Relaxed structures from a DFT study of the prismatic ⟨a⟩ edge dislocation in Ti (P63/mmc)

They can include metastable forms and reference structures, such as a clean host or a free molecule. Learned potentials proposed many of the starting structures, and made any amorphous part.

A clean dipole's atoms and cell (Ti324), relaxed in PBEsol:
324
Lattice="39.0889 0 0 1.3853 30.2867 0 0 0 4.5929" pbc="T T T"
Ti 27.775 1.412 0.001
Ti 30.775 1.405 0.001
Ti 33.768 1.441 0.001
Ti 21.813 1.528 0.002
Ti 24.789 1.458 0.002
Ti 36.755 1.501 0.001
Ti 0.67 1.592 0.001
Ti 18.824 1.624 0.002
Ti 3.737 1.762 0.001
Ti 6.742 1.816 0.001
Ti 9.766 1.815 0.001
Ti 12.786 1.82 0.001
Ti 15.785 1.776 0.001
Ti 26.295 3.911 0.001
Ti 29.273 3.877 0.001
Ti 32.255 3.891 0.001
Ti 35.241 3.944 0.001
Ti 23.32 3.979 0.001
Ti 38.229 4.021 0.001
Ti 2.147 4.122 0.001
Ti 20.341 4.064 0.001
Ti 17.345 4.168 0.001
Ti 5.246 4.303 0.001
Ti 8.253 4.311 0.002
Ti 11.27 4.316 0.001
Ti 14.274 4.317 0.002
Ti 24.854 6.444 0.001
Ti 27.801 6.386 0.001
Ti 30.75 6.371 0.001
Ti 33.706 6.404 0.001
Ti 21.896 6.531 0.001
Ti 36.671 6.478 0.001
Ti 0.57 6.573 0.001
Ti 18.911 6.63 0.001
Ti 3.616 6.684 0.002
Ti 15.871 6.739 0.003
Ti 6.781 6.938 0.002
Ti 9.757 6.903 0.003
Ti 12.734 6.947 0.002
Ti 26.405 8.934 0.001
Ti 29.282 8.888 0.001
Ti 32.167 8.895 0.001
Ti 23.538 9.014 0.001
Ti 35.043 8.955 0.001
Ti 20.687 9.118 0.001
Ti 37.904 9.05 0.001
Ti 1.646 9.168 0.001
Ti 17.874 9.243 0
Ti 4.403 9.368 0.001
Ti 7.108 9.663 0.004
Ti 9.765 9.658 0.001
Ti 12.42 9.676 0.009
Ti 30.707 11.425 0
Ti 25.043 11.532 0
Ti 27.874 11.456 0
Ti 33.539 11.47 0
Ti 22.221 11.635 0.001
Ti 36.366 11.56 0
Ti 39.175 11.687 0.001
Ti 19.425 11.776 0.001
Ti 2.858 11.874 0.001
Ti 16.653 11.946 0.002
Ti 5.617 12.089 0.003
Ti 13.89 12.124 0.005
Ti 8.393 12.2 0.003
Ti 11.121 12.207 0.005
Ti 26.499 14.06 0
Ti 34.886 14.081 0
Ti 23.693 14.159 0
Ti 37.686 14.2 0
Ti 20.909 14.299 0.001
Ti 1.369 14.378 0.001
Ti 18.131 14.456 0.002
Ti 4.148 14.551 0.001
Ti 15.345 14.596 0.002
Ti 6.946 14.673 0.002
Ti 9.749 14.748 0.003
Ti 12.549 14.697 0.003
Ti 36.218 16.706 0
Ti 22.372 16.823 0
Ti 38.991 16.882 0
Ti 2.687 17.042 0.001
Ti 19.591 16.968 0.001
Ti 16.792 17.093 0.002
Ti 5.498 17.154 0.001
Ti 8.32 17.238 0.002
Ti 13.98 17.187 0.002
Ti 11.157 17.252 0.002
Ti 23.849 19.314 0
Ti 32.039 19.258 0
Ti 37.504 19.356 0
Ti 1.207 19.524 0
Ti 21.065 19.468 0.001
Ti 4.031 19.634 0.001
Ti 18.253 19.582 0.001
Ti 6.871 19.718 0.001
Ti 12.583 19.743 0.002
Ti 15.425 19.678 0.002
Ti 9.727 19.756 0.002
Ti 36.025 21.768 0.001
Ti 22.574 21.941 0.001
Ti 27.966 21.86 0
Ti 38.776 21.979 0.001
Ti 2.531 22.091 0.001
Ti 16.905 22.145 0.002
Ti 19.745 22.051 0.001
Ti 5.385 22.179 0.001
Ti 8.266 22.234 0.001
Ti 11.155 22.248 0.001
Ti 14.038 22.218 0.002
Ti 24.585 24.352 0.001
Ti 27.647 24.422 0
Ti 30.668 24.437 0
Ti 33.691 24.427 0.001
Ti 36.765 24.364 0.001
Ti 21.513 24.494 0.001
Ti 39.856 24.517 0.001
Ti 3.759 24.62 0.001
Ti 18.535 24.596 0.002
Ti 6.721 24.686 0.001
Ti 9.68 24.722 0.001
Ti 12.633 24.717 0.001
Ti 15.585 24.671 0.002
Ti 23.159 26.837 0.002
Ti 26.14 26.8 0.001
Ti 29.152 26.818 0.001
Ti 32.177 26.818 0.001
Ti 35.195 26.8 0.001
Ti 38.189 26.836 0.001
Ti 2.164 27.008 0.001
Ti 20.123 26.998 0.002
Ti 5.168 27.112 0.001
Ti 17.133 27.103 0.001
Ti 8.16 27.165 0.001
Ti 11.156 27.185 0.001
Ti 14.15 27.161 0.001
Ti 30.661 29.242 0.001
Ti 33.68 29.248 0.001
Ti 24.664 29.296 0.001
Ti 27.647 29.254 0.001
Ti 36.672 29.285 0.001
Ti 21.682 29.371 0.002
Ti 39.669 29.355 0.001
Ti 3.639 29.521 0.001
Ti 18.652 29.524 0.001
Ti 6.642 29.605 0.001
Ti 9.644 29.634 0.001
Ti 12.663 29.634 0.001
Ti 15.661 29.605 0.001
Ti 23.276 0.72 2.298
Ti 26.263 0.676 2.298
Ti 29.271 0.667 2.298
Ti 32.283 0.675 2.298
Ti 35.279 0.716 2.298
Ti 20.285 0.815 2.298
Ti 38.283 0.81 2.297
Ti 2.253 0.977 2.297
Ti 5.248 1.037 2.298
Ti 14.274 1.032 2.298
Ti 17.256 0.969 2.298
Ti 8.251 1.065 2.298
Ti 11.276 1.063 2.298
Ti 27.773 3.123 2.298
Ti 30.767 3.12 2.298
Ti 21.811 3.233 2.298
Ti 24.789 3.162 2.298
Ti 33.758 3.151 2.298
Ti 36.747 3.214 2.297
Ti 0.665 3.323 2.297
Ti 18.819 3.344 2.298
Ti 3.729 3.499 2.297
Ti 6.728 3.507 2.298
Ti 9.761 3.488 2.298
Ti 12.792 3.504 2.298
Ti 15.784 3.5 2.297
Ti 26.322 5.601 2.298
Ti 29.271 5.574 2.298
Ti 32.224 5.587 2.297
Ti 35.18 5.634 2.297
Ti 20.425 5.741 2.297
Ti 23.378 5.661 2.298
Ti 38.142 5.707 2.297
Ti 2.05 5.808 2.298
Ti 17.437 5.838 2.297
Ti 5.18 5.947 2.298
Ti 8.24 5.873 2.298
Ti 11.273 5.875 2.297
Ti 14.319 5.948 2.299
Ti 24.959 8.114 2.297
Ti 27.833 8.061 2.297
Ti 30.72 8.05 2.297
Ti 33.606 8.081 2.297
Ti 22.103 8.196 2.297
Ti 36.477 8.151 2.297
Ti 39.321 8.244 2.297
Ti 19.274 8.292 2.297
Ti 3.061 8.354 2.297
Ti 8.424 8.432 2.299
Ti 11.11 8.435 2.301
Ti 16.467 8.404 2.296
Ti 5.788 8.549 2.295
Ti 13.752 8.552 2.285
Ti 29.277 10.54 2.297
Ti 32.134 10.548 2.297
Ti 26.43 10.586 2.297
Ti 34.981 10.611 2.297
Ti 23.595 10.665 2.297
Ti 37.815 10.704 2.297
Ti 1.542 10.819 2.297
Ti 20.771 10.765 2.297
Ti 17.971 10.886 2.297
Ti 4.32 10.983 2.298
Ti 15.2 11.03 2.298
Ti 7.061 11.138 2.3
Ti 9.76 11.059 2.298
Ti 12.463 11.139 2.304
Ti 30.695 13.036 2.296
Ti 27.869 13.075 2.296
Ti 33.521 13.091 2.296
Ti 25.051 13.157 2.296
Ti 36.338 13.187 2.297
Ti 22.242 13.257 2.297
Ti 39.146 13.303 2.297
Ti 19.448 13.388 2.297
Ti 2.837 13.468 2.298
Ti 16.671 13.533 2.298
Ti 5.606 13.635 2.299
Ti 8.387 13.716 2.299
Ti 11.12 13.72 2.3
Ti 13.898 13.663 2.3
Ti 26.495 15.648 2.296
Ti 29.296 15.569 2.296
Ti 32.079 15.576 2.296
Ti 34.881 15.67 2.296
Ti 23.695 15.758 2.296
Ti 37.68 15.799 2.297
Ti 20.909 15.905 2.297
Ti 1.37 15.976 2.297
Ti 4.145 16.147 2.298
Ti 18.13 16.06 2.298
Ti 15.341 16.188 2.299
Ti 6.945 16.257 2.298
Ti 9.743 16.319 2.299
Ti 12.538 16.277 2.299
Ti 27.947 18.119 2.294
Ti 30.68 18.113 2.294
Ti 33.414 18.131 2.295
Ti 25.159 18.232 2.295
Ti 36.204 18.265 2.296
Ti 22.39 18.426 2.296
Ti 38.97 18.487 2.297
Ti 19.609 18.587 2.297
Ti 2.663 18.663 2.297
Ti 16.803 18.715 2.298
Ti 5.478 18.781 2.298
Ti 13.978 18.811 2.298
Ti 8.308 18.859 2.298
Ti 11.147 18.87 2.298
Ti 26.657 20.664 2.294
Ti 29.34 20.652 2.293
Ti 32.009 20.657 2.296
Ti 34.693 20.683 2.295
Ti 23.93 20.946 2.296
Ti 37.419 20.994 2.297
Ti 21.155 21.119 2.297
Ti 1.11 21.181 2.297
Ti 18.322 21.231 2.298
Ti 3.955 21.29 2.297
Ti 15.462 21.33 2.298
Ti 6.823 21.376 2.298
Ti 9.707 21.413 2.298
Ti 12.59 21.396 2.298
Ti 26.201 23.371 2.297
Ti 29.182 23.399 2.296
Ti 32.159 23.405 2.295
Ti 35.144 23.392 2.298
Ti 23.053 23.605 2.297
Ti 38.307 23.648 2.297
Ti 20.029 23.716 2.298
Ti 2.254 23.764 2.297
Ti 17.058 23.812 2.298
Ti 5.234 23.854 2.297
Ti 8.199 23.914 2.298
Ti 11.153 23.927 2.298
Ti 14.103 23.892 2.298
Ti 24.657 26.002 2.298
Ti 27.658 25.985 2.297
Ti 30.665 25.995 2.297
Ti 33.673 25.994 2.297
Ti 36.682 26.021 2.297
Ti 21.591 26.175 2.298
Ti 39.771 26.211 2.297
Ti 3.688 26.31 2.297
Ti 18.599 26.277 2.298
Ti 6.676 26.38 2.297
Ti 9.662 26.422 2.298
Ti 12.643 26.414 2.298
Ti 15.623 26.358 2.298
Ti 26.141 28.489 2.298
Ti 29.149 28.486 2.297
Ti 32.171 28.489 2.297
Ti 35.185 28.495 2.297
Ti 23.149 28.56 2.298
Ti 38.188 28.57 2.297
Ti 2.163 28.741 2.297
Ti 20.113 28.719 2.298
Ti 5.165 28.826 2.297
Ti 17.127 28.809 2.298
Ti 8.153 28.879 2.298
Ti 11.151 28.903 2.298
Ti 14.147 28.87 2.298
Ti 15.124 9.434 4.592
Ti 29.303 14.001 4.592
Ti 32.084 14.007 4.592
Ti 27.94 16.599 4.591
Ti 30.685 16.614 4.592
Ti 33.429 16.611 4.592
Ti 25.149 16.675 4.592
Ti 26.606 19.166 4.591
Ti 34.748 19.184 4.592
Ti 29.315 19.253 4.59
Ti 25.318 21.746 4.592
Ti 30.672 21.881 4.591
Ti 33.376 21.869 4.588

A clean dipole's atoms and cell (Ti324), relaxed in PBEsol:
324
Lattice="39.0903 0 0 1.3669 30.2865 0 0 0 4.5929" pbc="T T T"
Ti 26.392 1.418 0.001
Ti 29.388 1.386 0.001
Ti 32.387 1.41 0.001
Ti 23.413 1.479 0.001
Ti 35.375 1.464 0.001
Ti 20.426 1.569 0.001
Ti 38.377 1.55 0.001
Ti 2.35 1.721 0.001
Ti 17.389 1.729 0.001
Ti 5.353 1.795 0.001
Ti 8.368 1.8 0.001
Ti 11.389 1.803 0.001
Ti 14.398 1.801 0.001
Ti 24.915 3.93 0.001
Ti 27.895 3.874 0.001
Ti 30.876 3.867 0.001
Ti 33.863 3.909 0.001
Ti 21.939 4.011 0.001
Ti 36.851 3.98 0.001
Ti 0.766 4.08 0.001
Ti 18.947 4.112 0.001
Ti 3.856 4.27 0.001
Ti 6.864 4.295 0
Ti 9.872 4.295 0.002
Ti 12.879 4.304 0.001
Ti 15.88 4.287 0.001
Ti 26.433 6.397 0.001
Ti 29.383 6.361 0.001
Ti 32.338 6.375 0.001
Ti 35.303 6.436 0.001
Ti 23.479 6.476 0.001
Ti 38.283 6.526 0.001
Ti 2.23 6.644 0.001
Ti 20.508 6.571 0.001
Ti 17.485 6.683 0
Ti 8.377 6.885 0
Ti 27.943 8.893 0.001
Ti 30.827 8.876 0.001
Ti 33.71 8.913 0.001
Ti 25.071 8.959 0.001
Ti 36.578 9.001 0.001
Ti 22.211 9.057 0.001
Ti 39.422 9.111 0.001
Ti 19.377 9.168 0.001
Ti 3.111 9.3 0.001
Ti 16.6 9.341 0.001
Ti 5.837 9.609 0.001
Ti 13.873 9.625 0.001
Ti 29.385 11.419 0.001
Ti 32.224 11.43 0.001
Ti 26.553 11.478 0.001
Ti 35.054 11.509 0.001
Ti 23.728 11.573 0.001
Ti 37.868 11.628 0.001
Ti 20.922 11.701 0.001
Ti 1.559 11.805 0.001
Ti 18.14 11.861 0.001
Ti 4.325 12.027 0
Ti 15.371 12.056 0
Ti 27.992 14.012 0.001
Ti 30.788 13.97 0.001
Ti 33.585 14.032 0.001
Ti 25.188 14.1 0.001
Ti 36.385 14.144 0.001
Ti 22.4 14.228 0.001
Ti 39.16 14.315 0
Ti 19.62 14.383 0.001
Ti 2.848 14.492 0
Ti 16.834 14.53 0
Ti 14.034 14.641 0
Ti 26.631 16.625 0.002
Ti 29.409 16.568 0.002
Ti 32.142 16.573 0.001
Ti 34.923 16.656 0.001
Ti 23.857 16.756 0.001
Ti 37.691 16.823 0.001
Ti 21.08 16.901 0.001
Ti 1.381 16.987 0
Ti 18.286 17.032 0
Ti 4.189 17.104 0
Ti 15.476 17.131 0
Ti 28.065 19.147 0.002
Ti 30.767 19.23 0.001
Ti 33.467 19.153 0.001
Ti 25.327 19.259 0.001
Ti 36.207 19.307 0
Ti 22.556 19.404 0.001
Ti 19.755 19.524 0.001
Ti 38.986 19.472 0
Ti 2.711 19.586 0
Ti 16.932 19.623 0
Ti 5.545 19.68 0
Ti 8.393 19.742 0
Ti 11.25 19.75 0
Ti 14.097 19.703 0
Ti 34.739 21.742 0.001
Ti 24.059 21.886 0
Ti 29.417 21.853 0
Ti 37.466 21.936 0
Ti 1.204 22.047 0
Ti 21.251 21.997 0
Ti 4.048 22.14 0
Ti 18.422 22.092 0
Ti 6.919 22.209 0
Ti 9.806 22.24 0
Ti 12.692 22.228 0
Ti 15.566 22.175 0
Ti 26.202 24.338 0.001
Ti 35.343 24.343 0
Ti 29.25 24.413 0.001
Ti 32.284 24.417 0.001
Ti 20.098 24.548 0.001
Ti 23.086 24.451 0.001
Ti 38.475 24.483 0
Ti 2.381 24.583 0
Ti 17.146 24.628 0
Ti 5.344 24.656 0
Ti 8.3 24.703 0
Ti 11.253 24.715 0
Ti 14.202 24.688 0
Ti 24.74 26.788 0.001
Ti 27.731 26.783 0.001
Ti 30.762 26.8 0
Ti 33.796 26.783 0.001
Ti 36.795 26.791 0.001
Ti 21.703 26.945 0.001
Ti 39.859 26.968 0.001
Ti 3.775 27.076 0.001
Ti 6.765 27.139 0.001
Ti 15.733 27.127 0.001
Ti 18.711 27.056 0.001
Ti 9.756 27.17 0.001
Ti 12.75 27.166 0.001
Ti 29.245 29.225 0.001
Ti 32.271 29.224 0.001
Ti 23.266 29.319 0.001
Ti 26.248 29.256 0.001
Ti 35.274 29.253 0.001
Ti 38.27 29.314 0.001
Ti 2.238 29.481 0.001
Ti 20.236 29.474 0.001
Ti 5.242 29.574 0.001
Ti 8.238 29.614 0.001
Ti 11.25 29.622 0.001
Ti 14.259 29.613 0.001
Ti 17.245 29.57 0.001
Ti 24.878 0.683 2.297
Ti 27.876 0.655 2.297
Ti 30.895 0.656 2.297
Ti 33.898 0.686 2.297
Ti 21.886 0.764 2.297
Ti 36.901 0.77 2.297
Ti 0.869 0.936 2.297
Ti 18.855 0.918 2.297
Ti 3.865 1.005 2.297
Ti 6.858 1.041 2.297
Ti 9.877 1.048 2.297
Ti 12.891 1.036 2.297
Ti 15.873 0.993 2.297
Ti 26.387 3.128 2.297
Ti 29.381 3.104 2.297
Ti 32.378 3.125 2.297
Ti 23.405 3.185 2.297
Ti 35.37 3.179 2.297
Ti 20.414 3.29 2.297
Ti 38.375 3.283 2.297
Ti 2.348 3.455 2.297
Ti 5.341 3.49 2.297
Ti 8.359 3.471 2.298
Ti 11.384 3.472 2.298
Ti 14.396 3.49 2.297
Ti 17.378 3.452 2.297
Ti 24.95 5.618 2.297
Ti 27.902 5.571 2.297
Ti 30.856 5.567 2.297
Ti 33.815 5.604 2.297
Ti 22.001 5.692 2.297
Ti 36.778 5.67 2.297
Ti 0.68 5.774 2.297
Ti 19.023 5.795 2.297
Ti 3.773 5.926 2.297
Ti 6.844 5.861 2.295
Ti 9.867 5.852 2.298
Ti 12.889 5.869 2.296
Ti 15.952 5.938 2.297
Ti 29.378 8.041 2.298
Ti 23.627 8.144 2.297
Ti 26.494 8.071 2.298
Ti 32.266 8.055 2.298
Ti 35.148 8.111 2.297
Ti 20.786 8.237 2.297
Ti 38.002 8.2 2.297
Ti 1.754 8.313 2.297
Ti 17.957 8.348 2.297
Ti 7.153 8.42 2.31
Ti 9.858 8.409 2.301
Ti 12.563 8.43 2.305
Ti 4.505 8.523 2.296
Ti 15.212 8.543 2.297
Ti 27.948 10.546 2.298
Ti 30.804 10.533 2.298
Ti 25.106 10.611 2.297
Ti 33.66 10.571 2.298
Ti 22.277 10.706 2.297
Ti 36.501 10.656 2.297
Ti 19.466 10.82 2.297
Ti 39.325 10.767 2.297
Ti 3.025 10.935 2.297
Ti 8.489 11.031 2.294
Ti 11.214 11.037 2.295
Ti 16.68 10.974 2.297
Ti 5.781 11.107 2.297
Ti 13.923 11.124 2.297
Ti 29.373 13.037 2.298
Ti 26.55 13.102 2.298
Ti 32.21 13.051 2.298
Ti 35.032 13.136 2.297
Ti 23.738 13.195 2.297
Ti 37.843 13.249 2.297
Ti 20.939 13.32 2.297
Ti 1.538 13.41 2.297
Ti 18.157 13.466 2.297
Ti 4.31 13.585 2.296
Ti 15.38 13.614 2.296
Ti 7.1 13.679 2.295
Ti 9.844 13.676 2.295
Ti 12.588 13.69 2.295
Ti 30.78 15.541 2.298
Ti 27.979 15.592 2.298
Ti 33.583 15.617 2.297
Ti 25.183 15.693 2.297
Ti 36.381 15.739 2.297
Ti 22.397 15.832 2.297
Ti 39.159 15.913 2.297
Ti 19.618 15.99 2.297
Ti 2.841 16.091 2.296
Ti 16.834 16.13 2.296
Ti 5.641 16.21 2.296
Ti 14.028 16.229 2.296
Ti 8.443 16.283 2.296
Ti 11.224 16.289 2.296
Ti 29.407 18.082 2.298
Ti 32.135 18.089 2.297
Ti 26.637 18.165 2.298
Ti 34.91 18.202 2.297
Ti 23.874 18.344 2.297
Ti 37.669 18.416 2.297
Ti 21.102 18.514 2.297
Ti 1.351 18.603 2.297
Ti 4.159 18.731 2.296
Ti 18.305 18.653 2.297
Ti 6.987 18.821 2.296
Ti 12.652 18.833 2.296
Ti 15.483 18.757 2.296
Ti 9.819 18.865 2.296
Ti 28.107 20.612 2.298
Ti 30.762 20.631 2.297
Ti 33.419 20.627 2.297
Ti 25.402 20.858 2.296
Ti 36.123 20.922 2.297
Ti 22.652 21.047 2.297
Ti 38.88 21.122 2.297
Ti 2.62 21.24 2.296
Ti 19.838 21.171 2.297
Ti 5.482 21.336 2.296
Ti 16.987 21.274 2.297
Ti 8.358 21.395 2.296
Ti 11.242 21.401 2.296
Ti 14.119 21.355 2.296
Ti 27.79 23.34 2.298
Ti 30.767 23.387 2.298
Ti 33.744 23.353 2.298
Ti 24.65 23.552 2.298
Ti 36.909 23.606 2.297
Ti 21.611 23.66 2.297
Ti 39.955 23.717 2.297
Ti 3.852 23.812 2.297
Ti 15.669 23.845 2.297
Ti 18.627 23.758 2.297
Ti 6.817 23.886 2.297
Ti 9.773 23.919 2.297
Ti 12.722 23.904 2.297
Ti 26.249 25.971 2.297
Ti 29.253 25.973 2.297
Ti 32.27 25.978 2.297
Ti 35.278 25.988 2.297
Ti 23.176 26.122 2.297
Ti 20.18 26.225 2.297
Ti 38.377 26.168 2.297
Ti 2.292 26.269 2.297
Ti 5.28 26.346 2.297
Ti 17.202 26.31 2.297
Ti 8.266 26.399 2.297
Ti 11.248 26.413 2.297
Ti 14.227 26.378 2.297
Ti 24.737 28.513 2.297
Ti 27.735 28.468 2.297
Ti 30.756 28.474 2.297
Ti 33.78 28.474 2.297
Ti 36.786 28.528 2.297
Ti 21.697 28.666 2.297
Ti 39.852 28.699 2.297
Ti 3.765 28.789 2.297
Ti 6.752 28.849 2.297
Ti 15.732 28.831 2.297
Ti 18.707 28.761 2.297
Ti 9.746 28.884 2.297
Ti 12.746 28.878 2.297
Ti 5.392 6.899 4.591
Ti 11.353 6.89 4.592
Ti 14.335 6.917 4.591
Ti 8.52 9.633 4.589
Ti 11.19 9.637 4.591
Ti 7.115 12.159 4.592
Ti 9.848 12.176 4.591
Ti 12.582 12.17 4.592
Ti 5.648 14.621 4.592
Ti 8.45 14.714 4.592
Ti 11.233 14.72 4.592
Ti 7.007 17.2 4.592
Ti 12.659 17.214 4.592
Ti 9.833 17.254 4.592
Ti 26.776 21.733 4.591
Ti 32.102 21.858 4.592
